Relaxed structures: P63/mmc Sr(0001) on Pnnm CrB4(100)

9 cells of Sr(0001) on 9 of CrB4(100), with [4-510] along [02-1]; the film is strained by −0.4% and −1.7% in the plane and +0.2% along its normal. The learned potential PET-MAD placed the film on the substrate, for up to three pairs of terminations. DFT then relaxed up to 6 Å on each side of the interface, with the rest of the substrate held and the rest of the film rigid, and the same atoms of each slab alone.

The interface (B180Cr45Sr36), relaxed in r2SCAN+rVV10:
261
Lattice="2.8451 10.9032 0 -11.3805 5.4516 0 0 0 38.4" pbc="T T F"
Cr -4.265 2.754 7.415
Cr -1.42 2.754 7.415
Cr -9.955 8.205 7.415
Cr -7.11 8.205 7.415
Cr -4.265 8.205 7.415
Cr -1.42 8.205 7.415
Cr 1.425 8.205 7.415
Cr -7.11 13.657 7.415
Cr -4.265 13.657 7.415
B -1.422 0.821 8.27
B -9.957 6.272 8.27
B -7.112 6.272 8.27
B -4.267 6.272 8.27
B -1.422 6.272 8.27
B 1.423 6.272 8.27
B -7.112 11.724 8.27
B -4.267 11.724 8.27
B -1.422 11.724 8.27
B -7.113 4.541 8.373
B -4.268 4.541 8.373
B -1.423 4.541 8.373
B -9.959 9.992 8.373
B -7.113 9.992 8.373
B -4.268 9.992 8.373
B -1.423 9.992 8.373
B 1.422 9.992 8.373
B -7.113 15.444 8.373
B -2.843 1.781 8.56
B 0.002 1.781 8.56
B -8.533 7.233 8.56
B -5.688 7.233 8.56
B -2.843 7.233 8.56
B 0.002 7.233 8.56
B -8.533 12.684 8.56
B -5.688 12.684 8.56
B -2.843 12.684 8.56
B -5.688 3.562 8.8
B -2.843 3.562 8.8
B 0.002 3.562 8.8
B -8.533 9.014 8.8
B -5.688 9.014 8.8
B -2.843 9.014 8.8
B 0.002 9.014 8.8
B -8.533 14.466 8.8
B -5.688 14.466 8.8
Cr 0 0.028 9.75
Cr -8.535 5.479 9.75
Cr -5.69 5.479 9.75
Cr -2.845 5.479 9.75
Cr 0 5.479 9.75
Cr -8.535 10.931 9.75
Cr -5.69 10.931 9.75
Cr -2.845 10.931 9.75
Cr 0 10.931 9.75
B -2.844 1.976 10.57
B 0.001 1.976 10.57
B -8.534 7.428 10.57
B -5.689 7.428 10.57
B -2.844 7.428 10.57
B 0.001 7.428 10.57
B -8.534 12.88 10.57
B -5.689 12.88 10.57
B -2.844 12.88 10.57
B -5.69 3.682 10.721
B -2.845 3.682 10.721
B 0.001 3.682 10.721
B -8.535 9.134 10.721
B -5.69 9.134 10.721
B -2.845 9.134 10.721
B 0.001 9.134 10.721
B -8.535 14.585 10.721
B -5.69 14.585 10.721
B -1.421 0.978 11.021
B -9.957 6.429 11.021
B -7.111 6.429 11.021
B -4.266 6.429 11.021
B -1.421 6.429 11.021
B 1.424 6.429 11.021
B -7.111 11.881 11.021
B -4.266 11.881 11.021
B -1.421 11.881 11.021
B -7.114 4.711 11.296
B -4.269 4.711 11.296
B -1.423 4.711 11.296
B -9.959 10.163 11.296
B -7.114 10.163 11.296
B -4.269 10.163 11.296
B -1.424 10.163 11.296
B 1.422 10.163 11.296
B -7.114 15.615 11.296
Cr -4.268 2.726 12.075
Cr -1.423 2.726 12.075
Cr -9.958 8.177 12.075
Cr -7.113 8.177 12.075
Cr -4.268 8.177 12.075
Cr -1.423 8.177 12.075
Cr 1.423 8.177 12.075
Cr -7.113 13.629 12.075
Cr -4.268 13.629 12.075
B -1.423 0.717 12.842
B -9.958 6.169 12.842
B -7.113 6.169 12.842
B -4.268 6.169 12.842
B -1.423 6.169 12.842
B 1.423 6.169 12.842
B -7.113 11.621 12.842
B -4.268 11.621 12.842
B -1.423 11.621 12.842
B -7.113 4.47 13.135
B -4.268 4.47 13.135
B -1.423 4.47 13.135
B -9.958 9.921 13.135
B -7.113 9.921 13.135
B -4.268 9.921 13.135
B -1.423 9.921 13.135
B 1.423 9.921 13.135
B -7.113 15.373 13.135
B -2.845 1.744 13.367
B 0 1.744 13.367
B -8.535 7.195 13.367
B -5.69 7.195 13.367
B -2.845 7.195 13.367
B 0 7.195 13.367
B -8.535 12.647 13.367
B -5.69 12.647 13.367
B -2.845 12.647 13.367
B -5.69 3.443 13.66
B -2.845 3.443 13.66
B 0 3.443 13.66
B -8.535 8.895 13.66
B -5.69 8.895 13.66
B -2.845 8.895 13.66
B 0 8.895 13.66
B -8.535 14.346 13.66
B -5.69 14.346 13.66
Cr -0.006 0.006 14.441
Cr -8.533 5.457 14.439
Cr -5.684 5.451 14.443
Cr -2.849 5.454 14.443
Cr -0.001 5.457 14.444
Cr -8.537 10.907 14.441
Cr -5.689 10.905 14.442
Cr -2.847 10.906 14.444
Cr 0 10.908 14.441
B -2.837 2.011 15.183
B -0.01 2.017 15.178
B -8.526 7.467 15.167
B -5.684 7.458 15.18
B -2.847 7.458 15.187
B -0.002 7.46 15.184
B -8.538 12.919 15.172
B -5.69 12.918 15.176
B -2.855 12.914 15.178
B -5.707 3.71 15.49
B -2.828 3.709 15.488
B -0.013 3.719 15.496
B -8.531 9.17 15.481
B -5.68 9.164 15.49
B -2.851 9.16 15.492
B 0 9.162 15.483
B -8.54 14.622 15.484
B -5.686 14.626 15.496
B -1.425 0.987 15.733
B -9.957 6.442 15.692
B -7.105 6.426 15.72
B -4.267 6.433 15.726
B -1.426 6.426 15.728
B 1.425 6.44 15.716
B -7.118 11.888 15.708
B -4.269 11.886 15.727
B -1.423 11.888 15.697
B -4.266 4.712 15.994
B -9.958 10.188 16.03
B -7.111 10.189 16.026
B -1.422 10.187 16.013
B 1.413 10.183 16.038
B -7.117 15.655 16.03
B -7.107 4.739 16.072
B -1.427 4.741 16.071
B -4.263 10.184 16.059
Cr -7.093 8.159 16.748
Cr -7.11 13.619 16.747
Cr -4.265 2.708 16.786
Cr -1.427 2.711 16.798
Cr -9.967 8.17 16.761
Cr -4.256 8.161 16.797
Cr -1.425 8.158 16.792
Cr 1.417 8.173 16.777
Cr -4.273 13.612 16.779
B -1.42 6.147 17.549
B -9.958 6.158 17.522
B -1.421 11.6 17.505
B -7.101 6.158 17.619
B -4.279 6.18 17.627
B 1.441 6.176 17.637
B -7.133 11.618 17.589
B -4.292 11.635 17.634
B -1.409 0.745 17.67
B -4.265 4.447 17.799
B -1.415 9.887 17.836
B -8.516 7.2 17.917
B -9.94 9.902 17.894
B -7.111 9.893 17.877
B -4.275 9.909 17.938
B 1.42 9.918 17.898
B -7.127 15.359 17.898
B -7.109 4.428 18.005
B -1.42 4.434 17.994
B 0.036 7.201 18.01
B -5.739 12.65 17.998
B -2.86 1.734 18.071
B 0.042 1.732 18.062
B -5.699 7.195 18.121
B -2.868 7.186 18.103
B -2.839 12.614 18.053
B -8.534 12.666 18.076
B -5.695 3.393 18.237
B 0.04 3.423 18.227
B -8.528 8.846 18.205
B -5.727 8.879 18.191
B -8.505 14.338 18.151
B -5.729 14.334 18.23
B -2.876 3.424 18.284
B -2.815 8.882 18.274
B -0.019 8.877 18.293
Sr -8.9 5.929 20.101
Sr -8.396 10.745 20.144
Sr -1.391 11.143 20.131
Sr -4.898 5.09 20.232
Sr -1.195 6.447 20.209
Sr -4.578 13.005 20.345
Sr -1.262 2.482 20.383
Sr -4.506 8.733 20.494
Sr 1.818 8.969 20.491
Sr -3.449 2.377 23.943
Sr -7.448 8.361 23.857
Sr -7.194 4.226 24.042
Sr 0.161 4.787 23.965
Sr -11.047 5.962 24.019
Sr -0.292 9.015 23.985
Sr -7.765 12.649 24.002
Sr -3.647 6.556 24.087
Sr -4.02 10.847 24.079
Sr -0.949 2.563 27.551
Sr -4.743 4.38 27.551
Sr -8.536 6.197 27.551
Sr -1.265 6.803 27.551
Sr -5.059 8.62 27.551
Sr 2.212 9.226 27.551
Sr -8.852 10.438 27.551
Sr -1.582 11.043 27.551
Sr -5.375 12.861 27.551
Sr -3.387 2.348 31.009
Sr -7.181 4.165 31.009
Sr 0.09 4.771 31.009
Sr -10.974 5.982 31.009
Sr -3.703 6.588 31.009
Sr -7.497 8.405 31.009
Sr -0.226 9.011 31.009
Sr -4.02 10.828 31.009
Sr -7.813 12.645 31.009

The strained slab of P63/mmc Sr(0001) alone (Sr36), relaxed in r2SCAN+rVV10:
36
Lattice="2.8451 10.9032 0 -11.3805 5.4516 0 0 0 24" pbc="T T F"
Sr -0.899 2.534 6.781
Sr -4.692 4.351 6.781
Sr -8.486 6.169 6.781
Sr -1.215 6.774 6.781
Sr -5.009 8.592 6.781
Sr 2.262 9.197 6.781
Sr -8.802 10.409 6.781
Sr -1.531 11.015 6.781
Sr -5.325 12.832 6.781
Sr -3.342 2.308 10.237
Sr -7.135 4.126 10.237
Sr 0.135 4.731 10.237
Sr -10.929 5.943 10.237
Sr -3.658 6.549 10.237
Sr -7.452 8.366 10.237
Sr -0.181 8.972 10.237
Sr -3.974 10.789 10.237
Sr -7.768 12.606 10.237
Sr -0.892 2.543 13.761
Sr -4.686 4.361 13.761
Sr -8.479 6.178 13.761
Sr -1.208 6.784 13.761
Sr -5.002 8.601 13.761
Sr 2.269 9.207 13.761
Sr -8.796 10.418 13.761
Sr -1.525 11.024 13.761
Sr -5.318 12.841 13.761
Sr -3.33 2.328 17.219
Sr -7.124 4.145 17.219
Sr 0.147 4.751 17.219
Sr -10.917 5.963 17.219
Sr -3.646 6.568 17.219
Sr -7.44 8.385 17.219
Sr -0.169 8.991 17.219
Sr -3.963 10.808 17.219
Sr -7.756 12.626 17.219

The interface (B180Cr45Sr36), relaxed in r2SCAN+rVV10:
261
Lattice="2.8451 10.9032 0 -11.3805 5.4516 0 0 0 38.4" pbc="T T F"
B -7.113 4.138 7.288
B -4.268 4.138 7.288
B -1.423 4.138 7.288
B -9.958 9.59 7.288
B -7.113 9.59 7.288
B -4.268 9.59 7.288
B -1.423 9.59 7.288
B 1.422 9.59 7.288
B -7.113 15.042 7.288
B -5.692 3.291 7.571
B -2.847 3.291 7.571
B -0.002 3.291 7.571
B -8.537 8.743 7.571
B -5.692 8.743 7.571
B -2.847 8.743 7.571
B -0.002 8.743 7.571
B -8.537 14.194 7.571
B -5.692 14.194 7.571
Cr -8.536 5.406 8.106
Cr -5.691 5.406 8.106
Cr -2.846 5.406 8.106
Cr -0.001 5.406 8.106
Cr -8.536 10.858 8.106
Cr -5.691 10.858 8.106
Cr -2.846 10.858 8.106
Cr -0.001 10.858 8.106
Cr -8.536 16.31 8.106
B -2.845 2.039 8.89
B 0 2.039 8.89
B -8.535 7.491 8.89
B -5.69 7.491 8.89
B -2.845 7.491 8.89
B 0 7.491 8.89
B -8.535 12.943 8.89
B -5.69 12.943 8.89
B -2.845 12.943 8.89
B -1.422 1.048 9.33
B -5.689 3.728 9.285
B -2.844 3.728 9.285
B 0.001 3.728 9.285
B -9.957 6.5 9.33
B -7.112 6.5 9.33
B -4.267 6.5 9.33
B -1.422 6.5 9.33
B 1.423 6.5 9.33
B -8.534 9.18 9.285
B -5.689 9.18 9.285
B -2.844 9.18 9.285
B 0.001 9.18 9.285
B -7.112 11.952 9.33
B -4.267 11.952 9.33
B -1.422 11.952 9.33
B -8.534 14.631 9.285
B -5.689 14.631 9.285
B -7.114 4.769 9.741
B -4.269 4.769 9.741
B -1.424 4.769 9.741
B -9.959 10.221 9.741
B -7.114 10.221 9.741
B -4.269 10.221 9.741
B -1.424 10.221 9.741
B 1.421 10.221 9.741
B -7.114 15.672 9.741
Cr -4.269 2.729 10.563
Cr -1.424 2.729 10.563
Cr -9.959 8.181 10.563
Cr -7.114 8.181 10.563
Cr -4.269 8.181 10.563
Cr -1.424 8.181 10.563
Cr 1.421 8.181 10.563
Cr -7.114 13.632 10.563
Cr -4.269 13.632 10.563
B -1.422 0.719 11.253
B -9.958 6.17 11.253
B -7.113 6.17 11.253
B -4.268 6.17 11.253
B -1.422 6.17 11.253
B 1.423 6.17 11.253
B -7.113 11.622 11.253
B -4.268 11.622 11.253
B -1.422 11.622 11.253
B -7.112 4.478 11.581
B -4.267 4.478 11.581
B -1.422 4.478 11.581
B -9.957 9.93 11.581
B -7.112 9.93 11.581
B -4.267 9.93 11.581
B -1.422 9.93 11.581
B 1.423 9.93 11.581
B -7.112 15.381 11.581
B -2.845 1.744 11.803
B 0 1.744 11.803
B -8.535 7.195 11.803
B -5.69 7.195 11.803
B -2.845 7.195 11.803
B 0 7.195 11.803
B -8.535 12.647 11.803
B -5.69 12.647 11.803
B -2.845 12.647 11.803
B -5.69 3.443 12.095
B -2.845 3.443 12.095
B 0 3.443 12.095
B -8.535 8.895 12.095
B -5.69 8.895 12.095
B -2.845 8.895 12.095
B 0 8.895 12.095
B -8.535 14.346 12.095
B -5.69 14.346 12.095
Cr 0 0 12.863
Cr -8.535 5.452 12.863
Cr -5.69 5.452 12.863
Cr -2.845 5.452 12.863
Cr 0 5.452 12.863
Cr -8.535 10.903 12.863
Cr -5.69 10.903 12.863
Cr -2.845 10.903 12.863
Cr 0 10.903 12.863
B -2.845 2.009 13.631
B 0 2.009 13.631
B -8.535 7.46 13.631
B -5.69 7.46 13.631
B -2.845 7.46 13.631
B 0 7.46 13.631
B -8.535 12.912 13.631
B -5.69 12.912 13.631
B -2.845 12.912 13.631
B -5.692 3.714 13.94
B -2.847 3.712 13.932
B -0.002 3.713 13.929
B -8.534 9.165 13.932
B -5.692 9.166 13.935
B -2.843 9.164 13.931
B 0.001 9.166 13.932
B -8.536 14.614 13.927
B -5.687 14.618 13.94
B -1.415 0.975 14.139
B -9.965 6.427 14.139
B -1.424 6.428 14.146
B 1.423 6.426 14.134
B -7.109 11.88 14.14
B -7.107 6.427 14.15
B -4.269 6.431 14.153
B -4.264 11.882 14.161
B -1.431 11.881 14.153
B -7.109 4.735 14.479
B -4.265 4.728 14.47
B -1.428 4.734 14.466
B -9.958 10.184 14.465
B -7.114 10.187 14.471
B -4.265 10.18 14.468
B -1.423 10.187 14.467
B 1.428 10.184 14.468
B -7.12 15.634 14.466
Cr -4.268 2.731 15.205
Cr -1.422 2.719 15.188
Cr -9.963 8.166 15.19
Cr -7.116 8.177 15.193
Cr -4.268 8.175 15.191
Cr -1.412 8.178 15.187
Cr 1.42 8.17 15.191
Cr -7.114 13.623 15.19
Cr -4.267 13.623 15.207
B 1.407 6.119 15.947
B -9.971 6.134 15.968
B -7.104 6.126 15.986
B -4.259 6.149 16.02
B -1.417 6.134 15.965
B -7.112 11.575 15.976
B -4.257 11.601 16.022
B -1.436 11.587 15.991
B 1.432 11.578 15.956
B -2.842 1.714 16.384
B -7.118 4.423 16.407
B -4.25 4.438 16.39
B -1.43 4.426 16.376
B -8.537 7.172 16.399
B -2.827 7.196 16.448
B 0.003 7.165 16.43
B -9.969 9.868 16.372
B -7.122 9.878 16.38
B -4.26 9.882 16.378
B -1.404 9.879 16.375
B 1.425 9.867 16.369
B -8.541 12.6 16.389
B -7.132 15.327 16.367
B -0.007 1.733 16.465
B -5.698 7.193 16.47
B -5.702 12.636 16.46
B -2.837 12.654 16.523
B -5.677 3.437 16.83
B -2.842 3.41 16.849
B -0.013 3.419 16.814
B -8.54 8.869 16.829
B -5.699 8.882 16.802
B -2.819 8.883 16.791
B -8.544 14.299 16.806
B -5.71 14.33 16.829
B 0.004 8.854 16.869
Cr 0.009 5.52 17.549
Cr 0.055 10.991 17.547
Cr -0.014 0.066 17.65
Cr -8.593 5.537 17.568
Cr -2.763 5.552 17.623
Cr -5.703 10.948 17.633
Cr -8.597 10.99 17.594
Cr -5.688 5.505 17.659
Cr -2.822 10.933 17.652
B -2.843 2.078 18.081
B -8.528 7.564 18.115
B -2.776 7.677 18.131
B -8.575 13.008 18.057
B -0.032 2.177 18.185
B -4.243 6.821 18.181
B 0.011 7.49 18.167
B -5.694 7.665 18.173
B -5.77 13.064 18.184
B -4.273 12.318 18.272
B -2.797 13.12 18.257
B -9.97 6.779 18.44
B -7.094 6.774 18.511
B -7.126 12.139 18.473
B -1.424 12.154 18.528
B -1.43 1.281 18.552
B -1.457 6.739 18.696
B 1.443 6.685 18.68
Sr -7.462 4.165 20.033
Sr -7.534 9.267 20.024
Sr -0.609 9.355 20.04
Sr -3.627 3.577 20.124
Sr -0.014 5.238 20.684
Sr -3.988 7.387 20.7
Sr -8.188 13.428 20.691
Sr -3.948 11.457 20.771
Sr 0.239 1.122 20.905
Sr -6.691 6.958 23.945
Sr 0.26 11.836 23.942
Sr -2.796 5.145 24.149
Sr 0.634 7.641 24.122
Sr -6.902 11.169 24.062
Sr -3.455 13.725 24.147
Sr -10.396 8.818 24.306
Sr -3.135 9.374 24.274
Sr -7.244 15.405 24.29
Sr -0.079 1.141 27.704
Sr -3.873 2.959 27.704
Sr -7.666 4.776 27.704
Sr -0.395 5.381 27.704
Sr -4.189 7.199 27.704
Sr -7.982 9.016 27.704
Sr -0.711 9.622 27.704
Sr -4.505 11.439 27.704
Sr -8.298 13.256 27.704
Sr -2.833 5.166 31.163
Sr -6.627 6.983 31.163
Sr 0.644 7.589 31.163
Sr -10.42 8.8 31.163
Sr -3.15 9.406 31.163
Sr -6.943 11.223 31.163
Sr 0.328 11.829 31.163
Sr -3.466 13.646 31.163
Sr -7.259 15.464 31.163

The interface (B180Cr45Sr36), relaxed in r2SCAN+rVV10:
261
Lattice="2.8451 10.9032 0 -11.3805 5.4516 0 0 0 38.4" pbc="T T F"
B -1.425 0.831 7.525
B -9.96 6.283 7.525
B -7.115 6.283 7.525
B -4.27 6.283 7.525
B -1.425 6.283 7.525
B 1.421 6.283 7.525
B -7.115 11.735 7.525
B -4.27 11.734 7.525
B -1.425 11.735 7.525
B -2.849 1.748 7.607
B -0.003 1.748 7.607
B -8.539 7.199 7.607
B -5.694 7.199 7.607
B -2.849 7.199 7.607
B -0.003 7.199 7.607
B -8.539 12.651 7.607
B -5.694 12.651 7.607
B -2.849 12.651 7.607
B -7.115 4.333 7.784
B -4.27 4.333 7.784
B -1.425 4.333 7.784
B -9.961 9.785 7.784
B -7.115 9.785 7.784
B -4.27 9.785 7.784
B -1.425 9.785 7.784
B 1.42 9.785 7.784
B -7.115 15.236 7.784
B -5.694 3.399 8.02
B -2.849 3.399 8.02
B -0.004 3.399 8.02
B -8.539 8.851 8.02
B -5.694 8.851 8.02
B -2.849 8.851 8.02
B -0.004 8.851 8.02
B -8.539 14.303 8.02
B -5.694 14.302 8.02
Cr -8.537 5.439 8.753
Cr -5.691 5.439 8.753
Cr -2.846 5.439 8.753
Cr -0.001 5.439 8.753
Cr -8.537 10.89 8.753
Cr -5.691 10.89 8.753
Cr -2.846 10.89 8.753
Cr -0.001 10.89 8.753
Cr -8.537 16.342 8.753
B -2.845 2.029 9.534
B 0 2.029 9.534
B -8.535 7.48 9.534
B -5.69 7.48 9.534
B -2.845 7.48 9.534
B 0 7.48 9.534
B -8.535 12.932 9.534
B -5.69 12.932 9.534
B -2.845 12.932 9.534
B -5.69 3.711 9.879
B -2.844 3.711 9.879
B 0.001 3.711 9.879
B -8.535 9.163 9.879
B -5.689 9.163 9.879
B -2.844 9.163 9.879
B 0.001 9.163 9.879
B -8.535 14.614 9.879
B -5.69 14.614 9.879
B -1.423 0.999 10.083
B -9.958 6.451 10.083
B -7.113 6.451 10.083
B -4.268 6.451 10.083
B -1.423 6.451 10.083
B 1.422 6.451 10.083
B -7.113 11.902 10.083
B -4.268 11.903 10.083
B -1.423 11.902 10.083
B -7.114 4.73 10.398
B -4.269 4.73 10.398
B -1.424 4.73 10.398
B -9.959 10.182 10.398
B -7.114 10.182 10.398
B -4.269 10.182 10.398
B -1.424 10.182 10.398
B 1.421 10.182 10.398
B -7.114 15.633 10.398
Cr -4.269 2.728 11.148
Cr -1.424 2.728 11.148
Cr -9.959 8.179 11.148
Cr -7.114 8.179 11.148
Cr -4.269 8.179 11.148
Cr -1.424 8.179 11.148
Cr 1.421 8.179 11.148
Cr -7.114 13.631 11.148
Cr -4.269 13.631 11.148
B -1.423 0.717 11.917
B -9.958 6.169 11.917
B -7.113 6.169 11.917
B -4.268 6.169 11.917
B -1.423 6.169 11.917
B 1.423 6.169 11.917
B -7.113 11.621 11.917
B -4.268 11.621 11.917
B -1.423 11.621 11.917
B -7.113 4.47 12.21
B -4.268 4.47 12.21
B -1.423 4.47 12.21
B -9.958 9.921 12.21
B -7.113 9.921 12.21
B -4.268 9.921 12.21
B -1.423 9.921 12.21
B 1.423 9.921 12.21
B -7.113 15.373 12.21
B -2.845 1.744 12.441
B 0 1.744 12.441
B -8.535 7.195 12.441
B -5.69 7.195 12.441
B -2.845 7.195 12.441
B 0 7.195 12.441
B -8.535 12.647 12.441
B -5.69 12.647 12.441
B -2.845 12.647 12.441
B -5.69 3.443 12.734
B -2.845 3.443 12.734
B 0 3.443 12.734
B -8.535 8.895 12.734
B -5.69 8.895 12.734
B -2.845 8.895 12.734
B 0 8.895 12.734
B -8.535 14.346 12.734
B -5.69 14.346 12.734
Cr 0 0 13.502
Cr -8.535 5.452 13.502
Cr -5.69 5.452 13.502
Cr -2.845 5.452 13.502
Cr 0 5.452 13.502
Cr -8.535 10.903 13.502
Cr -5.69 10.903 13.502
Cr -2.845 10.903 13.502
Cr 0 10.903 13.502
B -2.849 1.985 14.305
B -0.01 2 14.273
B -5.696 7.446 14.293
B -2.844 7.443 14.3
B -0.008 7.445 14.293
B -8.525 7.451 14.273
B -8.537 12.903 14.262
B -5.687 12.898 14.27
B -2.839 12.892 14.296
B -5.686 3.697 14.576
B -2.848 3.697 14.579
B -0.011 3.704 14.559
B -8.52 9.156 14.562
B -5.698 9.157 14.578
B -2.844 9.151 14.578
B -0.004 9.154 14.579
B -8.542 14.607 14.551
B -5.683 14.605 14.552
B -9.962 6.427 14.809
B 1.426 6.426 14.831
B -7.115 11.869 14.827
B -1.419 0.966 14.872
B -7.111 6.413 14.886
B -4.273 6.418 14.859
B -1.423 6.413 14.898
B -4.271 11.87 14.852
B -1.421 11.856 14.895
B -9.955 10.168 15.02
B -7.115 15.621 15.012
B -7.112 4.7 15.057
B -4.269 4.709 15.066
B -1.425 4.7 15.066
B -1.423 10.149 15.073
B -7.113 10.177 15.084
B -4.274 10.165 15.061
B 1.427 10.165 15.059
Cr -4.265 2.737 15.85
Cr -9.961 8.196 15.781
Cr -4.275 8.199 15.828
Cr 1.427 8.198 15.814
Cr -7.114 13.643 15.774
Cr -4.272 13.651 15.829
Cr -1.422 2.746 15.853
Cr -7.115 8.192 15.853
Cr -1.421 8.191 15.866
B -9.97 6.251 16.639
B -4.283 6.24 16.708
B 1.44 6.256 16.68
B -7.122 11.655 16.682
B -4.287 11.709 16.732
B -1.397 0.793 16.771
B -7.127 6.272 16.846
B -1.413 11.706 16.833
B -1.413 6.271 16.867
B -9.956 9.966 16.886
B -7.121 15.396 16.863
B -7.134 4.516 17.05
B -4.277 4.459 16.982
B -7.127 9.928 17.038
B 1.456 9.946 17.024
B -4.289 9.962 16.987
B -1.416 4.523 17.074
B -1.411 9.936 17.065
B 0.039 1.802 17.23
B 0.035 3.549 17.25
B -8.593 7.246 17.194
B -2.89 7.238 17.237
B 0.057 7.245 17.247
B -8.586 8.989 17.25
B -8.497 12.68 17.18
B -5.734 12.697 17.184
B -2.89 12.696 17.246
B -8.496 14.423 17.242
B -5.729 14.439 17.232
B -2.801 1.78 17.286
B -5.677 7.252 17.28
B -2.887 8.99 17.344
B 0.049 8.983 17.342
B -5.731 3.524 17.36
B -2.824 3.524 17.366
B -5.678 8.99 17.371
Cr -8.74 5.448 18.144
Cr -11.231 5.442 18.163
Cr -5.578 5.432 18.198
Cr -3.006 5.436 18.213
Cr 0.184 5.455 18.179
Cr -8.63 10.898 18.16
Cr -5.71 10.942 18.151
Cr -2.893 10.901 18.171
Cr 0.054 10.871 18.224
Sr -1.422 7.978 19.474
Sr -7.417 8.127 19.521
Sr -4.314 2.354 19.576
Sr -0.989 2.959 19.673
Sr 2.093 8.109 19.716
Sr -4.833 13.717 19.679
Sr -4.321 9.643 20.418
Sr -4.534 5.735 21.079
Sr -10.039 5.763 21.06
Sr -0.138 10.574 22.447
Sr -0.065 5.92 22.708
Sr -7.478 9.758 23.483
Sr -3.971 12.339 23.731
Sr -7.206 5.59 23.941
Sr -7.988 13.969 23.978
Sr -3.359 3.639 24.06
Sr -3.538 8.082 24.067
Sr 0.33 2.01 24.198
Sr -0.942 3.979 27.39
Sr -4.735 5.797 27.39
Sr -8.529 7.614 27.39
Sr -1.258 8.22 27.39
Sr -5.051 10.037 27.39
Sr 2.22 10.642 27.39
Sr -8.845 11.854 27.39
Sr -1.574 12.46 27.39
Sr -5.367 14.277 27.39
Sr 0.414 1.947 30.849
Sr -3.38 3.764 30.849
Sr -7.173 5.581 30.849
Sr 0.098 6.187 30.849
Sr -3.696 8.004 30.849
Sr -7.489 9.821 30.849
Sr -0.219 10.427 30.849
Sr -4.012 12.244 30.849
Sr -7.806 14.061 30.849
